Relaxed structures from a DFT study of perovskite SrTiO3; (001) film at -3% biaxial strain

They can include metastable forms, forms that only their symmetry keeps from distorting, and reference structures, such as a clean host or a free molecule. Many lattices were held, and may come from another functional. Learned potentials proposed many of the starting structures, and made any amorphous part.

A crystal, started in the perovskite structure (SrTiO3), loosely relaxed in PBEsol while clamped as a (001) film:
{"group": "Cmce", "cell": {"a": 7.552, "b": 8.025, "c": 7.552}, "sites": [["O", "8d", 0.21, 0, 0.5], ["O", "8e", 0.25, 0.245, 0.25], ["O", "8f", 0, 0.0061, 0.7898], ["Sr", "8f", 0, 0.2498, 0.5026], ["Ti", "8e", 0.25, 0.0095, 0.25]]}

A crystal, started in the perovskite structure (SrTiO3), loosely relaxed in PBEsol while clamped as a (001) film:
{"group": "P4/ncc", "origin": 2, "cell": {"a": 5.34, "c": 8.005}, "sites": [["O", "4c", 0.25, 0.25, 0.0018], ["O", "8f", 0.0399, 0.5399, 0.75], ["Sr", "4b", 0.25, 0.75, 0], ["Ti", "4c", 0.25, 0.25, 0.2405]]}

A crystal, started in the perovskite structure (SrTiO3), relaxed in PBEsol while clamped as a (001) film:
{"group": "I4cm", "cell": {"a": 5.34, "c": 8.066}, "sites": [["O", "4a", 0, 0, 0.0091], ["O", "8c", 0.2115, 0.2885, 0.2578], ["Sr", "4b", 0, 0.5, 0.4977], ["Ti", "4a", 0, 0, 0.2402]]}

A crystal, started in the perovskite structure (SrTiO3), relaxed in r2SCAN+rVV10 while clamped as a (001) film:
{"group": "I4cm", "cell": {"a": 5.346, "c": 8.074}, "sites": [["O", "4a", 0, 0, 0.0092], ["O", "8c", 0.2142, 0.2858, 0.2576], ["Sr", "4b", 0, 0.5, 0.4977], ["Ti", "4a", 0, 0, 0.2404]]}

A crystal, started in the perovskite structure (SrTiO3), relaxed in LDA while clamped as a (001) film:
{"group": "I4cm", "cell": {"a": 5.286, "c": 7.967}, "sites": [["O", "4a", 0, 0, 0.0073], ["O", "8c", 0.2084, 0.2916, 0.2569], ["Sr", "4b", 0, 0.5, 0.4992], ["Ti", "4a", 0, 0, 0.2424]]}
